Relaxed structures from a DFT study of a free-standing 2.94 nm thick (111) film of Pt (Fm-3m); 13 atomic layers

They can include metastable forms, forms that only their symmetry keeps from distorting, and reference structures, such as a clean host or a free molecule. Many lattices were held, and may come from another functional.

A film (13 Pt atoms), relaxed in PBEsol:
13
Lattice="2.7698 0 0 1.3849 2.3988 0 0 0 42.1" pbc="T T F"
Pt 0 0 7.475
Pt 2.77 1.599 9.755
Pt 1.385 0.8 12.007
Pt 0 0 14.26
Pt 2.77 1.599 16.523
Pt 1.385 0.8 18.788
Pt 0 0 21.05
Pt 2.77 1.599 23.312
Pt 1.385 0.8 25.577
Pt 0 0 27.84
Pt 2.77 1.599 30.093
Pt 1.385 0.8 32.345
Pt 0 0 34.625
